Relaxed structures from a DFT study of these cases:
- MoCl5 adsorbed on a full inhibitor layer of (dimethylamino)trimethylsilane (bound by SiMe3(NMe2) + H* → SiC3H9* + C2H7N; 3.0 per nm²) on hydroxylated monoclinic ZrO2(-111), with 4.5 bridging OH per nm²
- the reaction O-[C3H9Si]* + MoCl5 → O-MoCl4* + [C3H9Si]Cl at a full inhibitor layer of (dimethylamino)trimethylsilane (bound by SiMe3(NMe2) + H* → SiC3H9* + C2H7N; 3.0 per nm²) on hydroxylated monoclinic ZrO2(-111), with 4.5 bridging OH per nm²
- the reaction MoCl5 → MoCl4* + Cl* at a full inhibitor layer of (dimethylamino)trimethylsilane (bound by SiMe3(NMe2) + H* → SiC3H9* + C2H7N; 3.0 per nm²) on hydroxylated monoclinic ZrO2(-111), with 4.5 bridging OH per nm²
- the reaction O-H* + MoCl5 → O-MoCl4* + HCl at a full inhibitor layer of (dimethylamino)trimethylsilane (bound by SiMe3(NMe2) + H* → SiC3H9* + C2H7N; 3.0 per nm²) on hydroxylated monoclinic ZrO2(-111), with 4.5 bridging OH per nm²
- MoCl5 adsorbed on a full inhibitor layer of (dimethylamino)trimethylsilane (bound by SiMe3(NMe2) + H* → SiC3H9* + C2H7N; 3.0 per nm²), less one molecule per cell, on hydroxylated monoclinic ZrO2(-111), with 4.5 bridging OH per nm²
- the reaction O-H* + MoCl5 → O-MoCl4* + HCl at a full inhibitor layer of (dimethylamino)trimethylsilane (bound by SiMe3(NMe2) + H* → SiC3H9* + C2H7N; 3.0 per nm²), less one molecule per cell, on hydroxylated monoclinic ZrO2(-111), with 4.5 bridging OH per nm²
- the reaction MoCl5 → MoCl4* + Cl* at a full inhibitor layer of (dimethylamino)trimethylsilane (bound by SiMe3(NMe2) + H* → SiC3H9* + C2H7N; 3.0 per nm²), less one molecule per cell, on hydroxylated monoclinic ZrO2(-111), with 4.5 bridging OH per nm²
- the reaction O-[C3H9Si]* + MoCl5 → O-MoCl4* + [C3H9Si]Cl at a full inhibitor layer of (dimethylamino)trimethylsilane (bound by SiMe3(NMe2) + H* → SiC3H9* + C2H7N; 3.0 per nm²), less one molecule per cell, on hydroxylated monoclinic ZrO2(-111), with 4.5 bridging OH per nm²

They can include metastable forms and reference structures, such as a clean host or a free molecule. Learned potentials proposed many of the starting structures, and made any amorphous part.

A slab (C9Cl5H36MoO78Si3Zr36, net moment 1 μB), relaxed in r2SCAN+rVV10 with the first 45 atoms held:
168
Lattice="11.9703 0 0 -4.9808 11.1149 0 0 0 27.5" pbc="T T F"
H 0.136 2.003 6.001
H 6.455 5.707 6.001
H 0.808 9.414 6
H 7.439 2.711 6.131
H 1.79 6.416 6.131
H -3.862 10.115 6.135
O -0.314 2.757 6.399
O 6.005 6.461 6.4
O 0.357 10.167 6.4
O 7.946 3.331 6.665
O 2.297 7.037 6.664
O -3.355 10.739 6.665
O 10.665 0.424 7.316
O 5.014 4.129 7.315
O -0.636 7.834 7.316
O 4.149 0.677 7.63
O 8.146 0.699 7.563
Zr 9.684 2.355 7.648
O -1.501 4.382 7.631
O 2.496 4.404 7.561
Zr 4.033 6.059 7.648
O -3.155 8.109 7.562
O 4.819 8.087 7.63
Zr -1.617 9.764 7.647
Zr 3.741 2.632 8.046
Zr -1.91 6.337 8.046
Zr 4.411 10.042 8.046
Zr 6.226 0.108 8.101
Zr 0.575 3.813 8.1
Zr 6.894 7.518 8.101
O 1.751 2.014 8.175
O 8.07 5.719 8.178
O 2.42 9.424 8.178
Zr 0.501 0.4 8.405
Zr 6.821 4.106 8.405
Zr 1.17 7.811 8.405
O 5.89 2.14 8.743
O 0.24 5.845 8.743
O 6.559 9.55 8.743
O -0.659 2.231 9.026
O 5.661 5.936 9.027
O 0.01 9.641 9.027
O 8.57 3.07 9.241
O 2.919 6.775 9.241
O -2.731 10.48 9.241
O 3.793 3.024 9.985
O -1.848 6.714 9.983
O 4.465 10.424 9.999
O 6.679 0.178 10.32
O 1.03 3.885 10.302
O 7.348 7.606 10.31
O 0.252 0.311 10.543
O 6.561 4.02 10.536
O 0.913 7.733 10.546
Zr 5.555 2.043 10.864
Zr -0.086 5.727 10.857
Zr 6.199 9.446 10.852
O 4.247 0.467 11.036
O 4.907 7.884 11.041
Zr -0.261 2.33 11.133
O -1.402 4.166 11.051
Zr 6.051 6.031 11.132
Zr 0.402 9.744 11.167
Zr 8.617 3.531 11.272
Zr 2.954 7.25 11.276
Zr -2.663 10.974 11.252
O 9.758 1.726 11.419
O 4.103 5.451 11.427
O -1.567 9.143 11.428
Zr 8.429 0.169 11.609
Zr 2.786 3.876 11.598
Zr -2.861 7.541 11.558
O 1.802 1.87 11.883
O 8.112 5.553 11.874
O 2.463 9.284 11.902
O 7.308 1.982 12.061
O 1.646 5.69 12.063
O -4.002 9.396 12.106
O 4.542 2.944 12.445
O -1.116 6.619 12.446
O 5.253 10.351 12.483
O -0.178 2.813 13.148
O 6.146 6.574 13.132
O 0.437 10.213 13.192
O -2.347 11.065 13.444
O 8.95 3.625 13.471
O 3.266 7.337 13.46
O 8.12 0.056 13.725
O 2.471 3.788 13.716
O -3.191 7.43 13.662
Zr 1.547 1.774 14.038
Zr 7.856 5.452 14.041
Zr 2.185 9.175 14.043
Zr -3.592 9.447 14.184
O 6.565 3.892 14.279
O 0.859 7.623 14.267
Zr 7.715 2.058 14.411
Zr 4.564 3.329 14.433
Zr 2.057 5.795 14.412
Zr -1.113 7.002 14.412
O 0.309 0.157 14.461
Zr 5.247 10.708 14.453
O 5.723 1.484 14.581
O 0.073 5.208 14.618
Zr -1.232 3.571 14.667
Zr 5.074 7.259 14.656
O 6.471 8.909 14.729
O 9.875 1.615 14.829
Zr -0.601 11.041 14.753
O 4.177 5.363 14.863
O -1.669 9.048 14.932
O 3.288 1.759 15.111
O -2.36 5.415 15.146
O 3.988 9.096 15.096
O 0.463 2.665 15.677
O 6.788 6.334 15.674
O 1.099 10.064 15.688
O 7.865 2.35 16.379
H 0.963 2.958 16.449
O 2.136 6.249 16.362
H 1.197 9.892 16.628
H -0.546 7.978 16.735
H -2.877 8.027 16.832
H 3.879 10.656 16.777
H 10.522 0.238 16.956
H -0.927 6.22 16.975
H 7.711 9.136 16.997
Cl 5.11 3.428 17.215
H 10.126 3.959 17.278
Si 7.001 6.771 17.264
H 4.948 8.206 17.291
C 9.518 0.16 17.394
C -0.417 7.1 17.383
C 8.163 8.213 17.371
Cl -1.548 10.843 17.426
H 3.842 3.271 17.513
H 2.714 8.892 17.52
Si 8.768 1.868 17.664
H 7.691 4.447 17.681
H 4.546 6.51 17.661
Si 1.399 6.778 17.723
H -0.822 2.594 17.819
C 5.292 7.299 17.806
O 2.311 2.6 17.949
C 10.183 3.086 17.944
C 7.67 5.362 18.275
H -0.948 7.358 18.304
C 2.135 8.407 18.308
H 4.659 10.737 18.338
H -3.52 8.417 18.405
H 8.687 5.573 18.61
H 1.349 9.092 18.649
H 0.973 4.6 18.839
H 5.29 7.558 18.868
H 6.889 0.99 18.972
H 10.156 3.503 18.954
Cl -4.439 11.091 19.026
Mo 2.391 1.324 19.051
C 1.533 5.508 19.075
H 2.816 8.267 19.15
C 7.677 1.723 19.161
H 7.056 5.173 19.157
H 2.57 5.214 19.26
H 7.186 2.661 19.423
H 8.246 1.383 20.03
H 1.134 5.9 20.015
Cl 4.351 1.093 20.198
Cl 1.505 2.38 20.897

A slab (C9Cl5H36MoO78Si3Zr36, net moment 1 μB), relaxed in r2SCAN+rVV10 with the first 45 atoms held:
168
Lattice="11.9703 0 0 -4.9808 11.1149 0 0 0 27.5" pbc="T T F"
H 0.136 2.003 6.001
H 6.455 5.707 6.001
H 0.808 9.414 6
H 7.439 2.711 6.131
H 1.79 6.416 6.131
H -3.862 10.115 6.135
O -0.314 2.757 6.399
O 6.005 6.461 6.4
O 0.357 10.167 6.4
O 7.946 3.331 6.665
O 2.297 7.037 6.664
O -3.355 10.739 6.665
O 10.665 0.424 7.316
O 5.014 4.129 7.315
O -0.636 7.834 7.316
O 4.149 0.677 7.63
O 8.146 0.699 7.563
Zr 9.684 2.355 7.648
O -1.501 4.382 7.631
O 2.496 4.404 7.561
Zr 4.033 6.059 7.648
O -3.155 8.109 7.562
O 4.819 8.087 7.63
Zr -1.617 9.764 7.647
Zr 3.741 2.632 8.046
Zr -1.91 6.337 8.046
Zr 4.411 10.042 8.046
Zr 6.226 0.108 8.101
Zr 0.575 3.813 8.1
Zr 6.894 7.518 8.101
O 1.751 2.014 8.175
O 8.07 5.719 8.178
O 2.42 9.424 8.178
Zr 0.501 0.4 8.405
Zr 6.821 4.106 8.405
Zr 1.17 7.811 8.405
O 5.89 2.14 8.743
O 0.24 5.845 8.743
O 6.559 9.55 8.743
O -0.659 2.231 9.026
O 5.661 5.936 9.027
O 0.01 9.641 9.027
O 8.57 3.07 9.241
O 2.919 6.775 9.241
O -2.731 10.48 9.241
O 3.791 3.015 9.987
O -1.856 6.71 9.987
O 4.466 10.413 9.995
O 6.678 0.176 10.314
O 1.024 3.888 10.302
O 7.348 7.596 10.314
O 0.252 0.311 10.543
O 6.566 4.02 10.536
O 0.911 7.73 10.542
Zr 5.555 2.038 10.856
Zr -0.094 5.733 10.862
Zr 6.208 9.442 10.858
O 4.248 0.473 11.058
Zr -0.264 2.33 11.128
O -1.405 4.168 11.06
Zr 6.054 6.03 11.137
O 4.918 7.88 11.077
Zr 0.404 9.735 11.158
Zr 8.616 3.531 11.279
Zr 2.955 7.244 11.279
Zr -2.668 10.962 11.255
O 9.752 1.728 11.408
O 4.097 5.452 11.404
O -1.568 9.138 11.408
Zr 8.432 0.163 11.594
Zr 2.776 3.891 11.594
Zr -2.861 7.542 11.575
O 1.805 1.872 11.875
O 8.109 5.551 11.896
O 2.474 9.269 11.9
O 7.301 1.976 12.073
O 1.641 5.697 12.061
O -4.003 9.385 12.105
O 4.577 3.004 12.436
O -1.113 6.633 12.459
O 5.253 10.374 12.466
O -0.19 2.803 13.144
O 6.119 6.48 13.167
O 0.43 10.17 13.165
O -2.373 11.04 13.437
O 8.93 3.613 13.482
O 3.272 7.305 13.485
O 8.124 0.034 13.699
O 2.466 3.794 13.699
O -3.193 7.434 13.69
Zr 1.531 1.767 14.017
Zr 2.178 9.167 14.045
Zr 7.845 5.435 14.065
Zr -3.591 9.443 14.23
O 0.861 7.631 14.304
O 0.287 0.152 14.447
Zr 7.711 1.993 14.412
Zr 4.564 3.31 14.403
Zr -1.115 7.009 14.435
Zr 5.235 10.696 14.442
O 5.7 1.47 14.506
O 6.61 3.841 14.478
Zr 2.057 5.786 14.454
O 0.071 5.209 14.61
O 6.423 8.879 14.604
Zr -1.231 3.575 14.669
Zr 5.07 7.248 14.682
Zr -0.599 11.017 14.722
O 9.848 1.636 14.852
O 4.173 5.32 14.926
O -1.629 9.068 14.935
O 3.296 1.757 15.034
O -2.362 5.406 15.14
O 3.979 9.1 15.106
O 0.483 2.666 15.666
O 6.773 6.313 15.727
O 1.132 10.12 15.691
H 1.627 10.799 16.184
O 7.68 1.499 16.389
H 1.009 2.931 16.437
O 2.107 6.253 16.398
H -0.555 8.061 16.669
H 10.879 0.27 16.84
H -0.902 6.274 16.864
H 4.469 10.267 16.935
O 3.728 0.145 17
H 9.321 3.862 17.012
H 5.075 3.999 17.029
Cl -3.996 9.129 16.981
H -1.15 2.882 17.245
H 6.749 3.446 17.214
Si 6.544 5.942 17.34
H 4.201 6.772 17.316
C -0.447 7.172 17.301
C 9.967 0.003 17.391
H 2.603 8.996 17.468
Si 8.803 1.467 17.591
C 9.802 3.071 17.601
C 6.016 4.178 17.552
Si 1.35 6.86 17.726
H 5.322 8.113 17.704
Cl 2.879 2.998 17.834
H 8.97 6.198 17.76
C 5.125 7.046 17.843
H -3.012 9.256 17.896
H -1.026 7.389 18.201
C 2.108 8.477 18.29
C 8.074 6.196 18.381
H 5.338 10.754 18.359
Mo 3.122 0.748 18.47
H 9.91 3.488 18.605
H 5.805 3.976 18.607
H 1.318 9.131 18.672
Cl 0.867 0.845 18.899
H 0.82 4.747 18.948
H 4.895 6.907 18.904
H 8.055 7.129 18.945
H 8.166 5.375 19.096
H 2.838 8.33 19.088
C 7.985 1.281 19.249
C 1.366 5.669 19.159
H 7.389 0.368 19.306
H 7.329 2.121 19.479
H 2.378 5.39 19.457
Cl -1.924 9.679 19.489
H 8.75 1.227 20.029
Cl 4.644 1.359 20.034
H 0.886 6.154 20.014

A slab (C9Cl4H35MoO78Si3Zr36, net moment 1 μB), relaxed in r2SCAN+rVV10 with the first 45 atoms held:
166
Lattice="11.9703 0 0 -4.9808 11.1149 0 0 0 27.5" pbc="T T F"
H 0.136 2.003 6.001
H 6.455 5.707 6.001
H 0.808 9.414 6
H 7.439 2.711 6.131
H 1.79 6.416 6.131
H -3.862 10.115 6.135
O -0.314 2.757 6.399
O 6.005 6.461 6.4
O 0.357 10.167 6.4
O 7.946 3.331 6.665
O 2.297 7.037 6.664
O -3.355 10.739 6.665
O 10.665 0.424 7.316
O 5.014 4.129 7.315
O -0.636 7.834 7.316
O 4.149 0.677 7.63
O 8.146 0.699 7.563
Zr 9.684 2.355 7.648
O -1.501 4.382 7.631
O 2.496 4.404 7.561
Zr 4.033 6.059 7.648
O -3.155 8.109 7.562
O 4.819 8.087 7.63
Zr -1.617 9.764 7.647
Zr 3.741 2.632 8.046
Zr -1.91 6.337 8.046
Zr 4.411 10.042 8.046
Zr 6.226 0.108 8.101
Zr 0.575 3.813 8.1
Zr 6.894 7.518 8.101
O 1.751 2.014 8.175
O 8.07 5.719 8.178
O 2.42 9.424 8.178
Zr 0.501 0.4 8.405
Zr 6.821 4.106 8.405
Zr 1.17 7.811 8.405
O 5.89 2.14 8.743
O 0.24 5.845 8.743
O 6.559 9.55 8.743
O -0.659 2.231 9.026
O 5.661 5.936 9.027
O 0.01 9.641 9.027
O 8.57 3.07 9.241
O 2.919 6.775 9.241
O -2.731 10.48 9.241
O 3.792 3.015 9.986
O -1.859 6.715 9.988
O 4.472 10.419 9.993
O 6.677 0.177 10.311
O 1.024 3.887 10.301
O 7.351 7.6 10.317
O 0.253 0.311 10.543
O 6.565 4.021 10.536
O 0.911 7.728 10.542
Zr 5.553 2.036 10.856
Zr -0.098 5.734 10.861
Zr 6.215 9.442 10.86
O 4.248 0.471 11.06
Zr -0.262 2.328 11.127
O -1.408 4.168 11.053
Zr 6.053 6.033 11.137
O 4.918 7.881 11.065
Zr 0.405 9.735 11.158
Zr 8.615 3.533 11.275
Zr 2.957 7.246 11.274
Zr -2.67 10.959 11.262
O 9.755 1.729 11.416
O 4.098 5.451 11.406
O -1.568 9.14 11.415
Zr 8.432 0.163 11.587
Zr 2.776 3.888 11.589
Zr -2.865 7.55 11.585
O 1.807 1.869 11.882
O 8.107 5.552 11.899
O 2.48 9.273 11.887
O 7.3 1.977 12.066
O 1.643 5.695 12.061
O -4 9.396 12.119
O 4.57 2.999 12.436
O -1.124 6.626 12.456
O 5.25 10.362 12.467
O -0.175 2.829 13.133
O 6.123 6.502 13.161
O 0.437 10.163 13.162
O 8.92 3.605 13.473
O 3.281 7.314 13.474
O -2.358 11.059 13.465
O 8.129 0.039 13.688
O 2.469 3.78 13.697
O -3.198 7.443 13.701
Zr 1.548 1.782 14.03
Zr 2.187 9.165 14.035
Zr 7.838 5.437 14.062
O 0.859 7.632 14.267
Zr -3.591 9.456 14.275
O 0.276 0.18 14.41
Zr 7.704 1.994 14.401
Zr 4.557 3.302 14.404
Zr 2.056 5.789 14.428
Zr -1.113 7.007 14.43
Zr 5.239 10.703 14.435
O 5.688 1.464 14.47
O 6.602 3.838 14.483
Zr -1.24 3.572 14.641
O 0.075 5.209 14.602
O 6.439 8.887 14.642
Zr 5.067 7.261 14.679
Zr -0.582 11.008 14.724
O 9.832 1.641 14.883
O 4.173 5.318 14.901
O -1.612 9.052 14.929
O 3.292 1.762 15.134
O -2.368 5.396 15.13
O 3.991 9.115 15.1
O 0.47 2.71 15.656
O 6.751 6.293 15.713
O 1.181 10.118 15.675
H 1.665 10.82 16.149
O 2.153 6.339 16.345
O 7.609 1.506 16.373
H 0.544 2.234 16.495
H -0.558 7.961 16.716
H -0.92 6.173 16.823
H 10.728 0.253 16.946
H 9.195 3.842 17.049
O -1.063 10.977 17.012
Cl -3.784 9.662 17.062
H 4.356 10.243 17.145
H 6.306 3.46 17.165
H 4.7 4.248 17.168
H 4.214 7.141 17.243
Si 6.451 5.973 17.321
C -0.459 7.041 17.308
H -1.288 2.907 17.376
C 9.832 0.022 17.537
Si 8.648 1.476 17.646
C 5.713 4.276 17.586
C 9.648 3.076 17.69
Si 1.34 6.724 17.718
H 5.541 8.271 17.657
H 2.257 9.018 17.731
H 8.864 5.807 17.815
C 5.168 7.25 17.779
H -1.053 7.222 18.206
C 7.992 6.215 18.326
Mo -2.13 11 18.324
Cl 1.177 1.476 18.474
H 0.989 4.393 18.452
H 8.181 7.277 18.488
C 1.983 8.296 18.503
H 5.233 10.866 18.526
H 9.701 3.519 18.687
H 5.607 4.078 18.657
H 4.899 7.133 18.833
C 1.455 5.279 18.89
H 2.497 5.023 19.102
H 1.187 8.746 19.105
H 7.09 0.373 19.216
C 7.675 1.297 19.22
H 2.844 8.141 19.152
H 7.911 5.729 19.301
H 6.974 2.122 19.36
Cl 4.078 1.176 19.781
H 0.959 5.484 19.842
Cl -2.012 9.257 19.785
H 8.339 1.266 20.088

A slab (C9Cl5H36MoO78Si3Zr36, net moment 1 μB), relaxed in r2SCAN+rVV10 with the first 45 atoms held:
168
Lattice="11.9703 0 0 -4.9808 11.1149 0 0 0 27.5" pbc="T T F"
H 0.136 2.003 6.001
H 6.455 5.707 6.001
H 0.808 9.414 6
H 7.439 2.711 6.131
H 1.79 6.416 6.131
H -3.862 10.115 6.135
O -0.314 2.757 6.399
O 6.005 6.461 6.4
O 0.357 10.167 6.4
O 7.946 3.331 6.665
O 2.297 7.037 6.664
O -3.355 10.739 6.665
O 10.665 0.424 7.316
O 5.014 4.129 7.315
O -0.636 7.834 7.316
O 4.149 0.677 7.63
O 8.146 0.699 7.563
Zr 9.684 2.355 7.648
O -1.501 4.382 7.631
O 2.496 4.404 7.561
Zr 4.033 6.059 7.648
O -3.155 8.109 7.562
O 4.819 8.087 7.63
Zr -1.617 9.764 7.647
Zr 3.741 2.632 8.046
Zr -1.91 6.337 8.046
Zr 4.411 10.042 8.046
Zr 6.226 0.108 8.101
Zr 0.575 3.813 8.1
Zr 6.894 7.518 8.101
O 1.751 2.014 8.175
O 8.07 5.719 8.178
O 2.42 9.424 8.178
Zr 0.501 0.4 8.405
Zr 6.821 4.106 8.405
Zr 1.17 7.811 8.405
O 5.89 2.14 8.743
O 0.24 5.845 8.743
O 6.559 9.55 8.743
O -0.659 2.231 9.026
O 5.661 5.936 9.027
O 0.01 9.641 9.027
O 8.57 3.07 9.241
O 2.919 6.775 9.241
O -2.731 10.48 9.241
O 3.8 3.042 9.994
O -1.848 6.735 9.981
O 4.486 10.465 9.978
O 6.686 0.212 10.314
O 1.035 3.884 10.31
O 7.35 7.601 10.301
O 0.248 0.323 10.546
O 6.575 4.027 10.538
O 0.905 7.729 10.544
Zr 5.535 2.057 10.865
Zr -0.088 5.735 10.857
Zr 6.216 9.439 10.855
O 4.242 0.477 10.98
O -1.41 4.167 10.992
O 4.901 7.877 10.979
Zr 6.043 6.044 11.133
Zr -0.249 2.326 11.151
Zr 0.391 9.762 11.159
Zr 8.634 3.569 11.252
Zr 2.956 7.257 11.263
Zr -2.678 10.988 11.265
O -1.539 9.141 11.45
O 9.76 1.739 11.482
O 4.111 5.451 11.457
Zr 8.429 0.155 11.558
Zr 2.781 3.863 11.622
Zr -2.867 7.569 11.569
O 1.823 1.889 11.903
O 8.104 5.584 11.884
O 2.447 9.303 11.851
O 7.305 2.002 12.126
O 1.657 5.686 12.06
O -4.002 9.391 12.076
O 5.131 10.232 12.449
O 4.584 2.941 12.474
O -1.161 6.56 12.453
O -0.122 2.969 13.121
O 6.174 6.674 13.13
O 0.504 10.391 13.175
O 8.988 3.69 13.436
O 3.315 7.391 13.431
O -2.295 11.034 13.356
O 8.139 0.096 13.699
O -3.165 7.515 13.698
O 2.479 3.812 13.762
O 0.136 0.276 13.871
Zr 7.872 5.53 14.039
O 0.856 7.637 14.029
Zr 2.221 9.194 14.003
Zr 1.591 1.727 14.097
O 6.592 3.907 14.218
Zr -3.583 9.57 14.245
Zr 7.789 2.096 14.25
Zr 2.07 5.851 14.366
Zr -1.087 7.051 14.402
Zr 5.242 10.767 14.389
Zr 4.576 3.459 14.457
Zr -1.196 3.651 14.609
O 0.11 5.261 14.704
Zr 5.096 7.35 14.658
O 4.199 5.445 14.81
O 6.482 9.039 14.769
Zr -0.618 10.933 14.78
O 9.73 1.724 14.93
O 3.501 1.751 14.883
O -1.584 9.068 14.946
O -2.349 5.453 15.129
O 4.004 9.16 15.087
O 5.996 1.489 15.199
O 1.06 9.809 15.609
O 1.719 0.009 15.742
O 0.381 2.621 15.698
O 6.816 6.405 15.679
O 2.195 6.471 16.263
H 0.202 1.942 16.356
O 7.73 2.784 16.533
H 1.478 10.049 16.453
H 2.242 0.036 16.555
H 6.842 11.083 16.735
H -0.33 8.059 16.761
H 10.207 0.759 16.889
H -1.006 6.373 16.886
H -2.837 8.19 16.965
Cl 4.738 3.608 17.115
H 7.691 9.217 17.069
Mo 6.425 1.892 17.201
C 10.907 0.046 17.331
Si 7.053 6.824 17.28
H 4.827 8.036 17.273
C -0.371 7.136 17.354
C 8.162 8.312 17.448
H 5.448 10.183 17.386
Cl 4.391 0.27 17.46
H 0.854 4.081 17.614
Si 1.365 6.497 17.681
Cl 2.743 11.101 17.682
H 8.713 5.076 17.772
H 4.687 6.377 17.868
C 5.334 7.257 17.865
C 7.822 5.462 18.274
H -0.881 7.408 18.282
C 1.256 4.765 18.366
H 1.54 1.678 18.481
H 7.147 4.63 18.465
H -3.607 8.48 18.511
H 2.461 8.574 18.515
H 10.587 2.972 18.699
H 2.241 4.391 18.658
C 2.14 7.624 18.944
H 5.359 7.666 18.879
H 1.746 0.014 19.039
Si 11.33 0.663 19.058
C 1.19 0.938 19.208
H 0.611 4.729 19.249
H 8.132 5.863 19.242
H 9.285 2.007 19.411
C 10.359 2.198 19.44
H 3.005 7.167 19.428
Cl 6.359 2.239 19.48
H 1.41 7.852 19.725
H 1.456 1.309 20.2
H 10.611 2.596 20.425
Cl 5.816 10.293 20.408

A slab (C6Cl4H27MoO78Si2Zr36, net moment 1 μB), relaxed in r2SCAN+rVV10 with the first 45 atoms held:
154
Lattice="11.9703 0 0 -4.9808 11.1149 0 0 0 27.5" pbc="T T F"
H 0.136 2.003 6.001
H 6.455 5.707 6.001
H 0.808 9.414 6
H 7.439 2.711 6.131
H 1.79 6.416 6.131
H -3.862 10.115 6.135
O -0.314 2.757 6.399
O 6.005 6.461 6.4
O 0.357 10.167 6.4
O 7.946 3.331 6.665
O 2.297 7.037 6.664
O -3.355 10.739 6.665
O 10.665 0.424 7.316
O 5.014 4.129 7.315
O -0.636 7.834 7.316
O 4.149 0.677 7.63
O 8.146 0.699 7.563
Zr 9.684 2.355 7.648
O -1.501 4.382 7.631
O 2.496 4.404 7.561
Zr 4.033 6.059 7.648
O -3.155 8.109 7.562
O 4.819 8.087 7.63
Zr -1.617 9.764 7.647
Zr 3.741 2.632 8.046
Zr -1.91 6.337 8.046
Zr 4.411 10.042 8.046
Zr 6.226 0.108 8.101
Zr 0.575 3.813 8.1
Zr 6.894 7.518 8.101
O 1.751 2.014 8.175
O 8.07 5.719 8.178
O 2.42 9.424 8.178
Zr 0.501 0.4 8.405
Zr 6.821 4.106 8.405
Zr 1.17 7.811 8.405
O 5.89 2.14 8.743
O 0.24 5.845 8.743
O 6.559 9.55 8.743
O -0.659 2.231 9.026
O 5.661 5.936 9.027
O 0.01 9.641 9.027
O 8.57 3.07 9.241
O 2.919 6.775 9.241
O -2.731 10.48 9.241
O 3.801 3.045 9.995
O -1.848 6.737 9.983
O 4.49 10.471 9.971
O 6.681 0.214 10.309
O 1.035 3.883 10.311
O 7.353 7.601 10.3
O 0.249 0.322 10.545
O 6.576 4.031 10.537
O 0.903 7.727 10.543
Zr 6.223 9.436 10.848
Zr 5.532 2.06 10.867
Zr -0.089 5.736 10.859
O 4.24 0.477 10.979
O -1.41 4.166 10.99
O 4.901 7.876 10.969
Zr 6.042 6.045 11.134
Zr -0.247 2.325 11.157
Zr 0.389 9.76 11.154
Zr 8.635 3.574 11.25
Zr 2.958 7.255 11.259
Zr -2.68 10.99 11.272
Zr 8.423 0.158 11.54
O 9.761 1.739 11.487
O 4.113 5.449 11.461
O -1.538 9.144 11.457
Zr 2.78 3.859 11.627
Zr -2.866 7.571 11.574
O 2.448 9.303 11.839
O 1.824 1.891 11.904
O 8.105 5.587 11.891
O 7.308 2.008 12.114
O 1.657 5.683 12.06
O -4.002 9.391 12.077
O 5.122 10.223 12.426
O 4.579 2.932 12.481
O -1.164 6.562 12.457
O -0.118 2.982 13.125
O 6.177 6.694 13.13
O 0.514 10.4 13.167
O 8.999 3.689 13.44
O 3.314 7.386 13.423
O -2.292 11.042 13.372
O 8.141 0.102 13.676
O -3.16 7.529 13.707
O 0.133 0.285 13.812
O 2.484 3.811 13.77
Zr 7.872 5.536 14.043
O 0.849 7.648 14.014
Zr 2.227 9.193 13.988
Zr 1.586 1.729 14.11
Zr 7.811 2.098 14.234
O 6.591 3.918 14.189
Zr -3.592 9.589 14.255
Zr 5.24 10.774 14.344
Zr 2.069 5.855 14.362
Zr -1.089 7.063 14.406
Zr 4.58 3.457 14.468
Zr -1.189 3.653 14.621
O 0.11 5.273 14.707
Zr 5.093 7.355 14.657
O 4.199 5.448 14.814
O 6.474 9.068 14.785
Zr -0.592 10.941 14.774
O 3.5 1.745 14.908
O 9.758 1.702 14.934
O -1.589 9.1 14.964
O -2.348 5.458 15.126
O 4.009 9.163 15.058
O 6.016 1.504 15.176
O 1.081 9.808 15.605
O 0.385 2.631 15.703
O 6.818 6.428 15.679
O 1.593 0.043 15.765
O 2.192 6.514 16.246
H 0.244 1.966 16.384
H 1.523 10.067 16.429
H 2.167 0.054 16.542
O 7.752 2.862 16.464
H -0.372 8.08 16.732
H -1.021 6.381 16.865
H -2.917 8.333 16.896
Cl 4.803 3.608 17.129
Mo 6.514 1.9 17.161
H 7.581 9.291 17.152
Si 7.041 6.866 17.278
C -0.395 7.157 17.324
H 4.889 8.175 17.321
Cl 7.999 0.066 17.438
C 8.111 8.386 17.449
Cl 4.484 0.276 17.46
H 0.884 4.133 17.658
H 4.624 6.464 17.726
Si 1.355 6.558 17.659
H 8.707 5.125 17.782
C 5.315 7.303 17.84
C 7.813 5.511 18.278
H -0.907 7.426 18.252
C 1.287 4.843 18.385
H 2.364 8.702 18.435
H 7.137 4.678 18.462
H -3.58 8.504 18.5
H 2.283 4.492 18.667
H 5.317 7.585 18.896
C 2.096 7.745 18.888
H 8.117 5.911 19.249
H 0.658 4.814 19.278
Cl 6.517 2.151 19.444
H 2.989 7.339 19.365
H 1.367 7.952 19.677
